Relaxed surfaces of Ag7Mg3Hg2 (P4/mmm)

Miller indices refer to the conventional cell with roughly a = 3.3 Å, c = 19.9 Å. A slab's termination, or an adsorbate's site, needn't be the most stable one. Unless it was free, the lattice is the bulk crystal's, which may come from another functional.

A (001) slab (14 Ag, 4 Hg and 6 Mg atoms), relaxed in r2SCAN with the first 14 atoms held:
24
Lattice="3.4013 0 0 0 6.8026 0 0 0 33.4173" pbc="T T F"
Ag 1.701 1.701 11.953
Ag 1.701 5.102 11.953
Ag 0 0 13.489
Ag 0 3.401 13.489
Ag 1.701 1.701 15.025
Ag 1.701 5.102 15.025
Mg 0 0 16.544
Mg 0 3.401 16.544
Ag 1.701 1.701 18.077
Ag 1.701 5.102 18.077
Hg 0 0 19.777
Hg 0 3.401 19.777
Ag 1.701 1.701 21.482
Ag 1.701 5.102 21.482
Hg 0 0 7.438
Ag 1.701 1.923 8.849
Ag 1.701 4.879 8.849
Mg 0 0 10.428
Mg 0 3.401 10.486
Mg 0 0 22.957
Mg 0 3.401 23.017
Ag 1.701 1.489 24.573
Ag 1.701 5.314 24.573
Hg 0 3.401 25.989

A (001) slab (7 Ag, 2 Hg and 3 Mg atoms), relaxed in r2SCAN with the first 6 atoms held:
12
Lattice="3.4013 0 0 0 3.4013 0 0 0 31.7124" pbc="T T F"
Ag 1.701 1.701 11.953
Ag 0 0 13.489
Ag 1.701 1.701 15.025
Mg 0 0 16.544
Ag 1.701 1.701 18.077
Hg 0 0 19.777
Hg 0 0 7.13
Ag 1.701 1.701 8.871
Mg 0 0 10.467
Ag 1.701 1.701 21.435
Mg 0 0 23.024
Ag 1.701 1.701 24.454
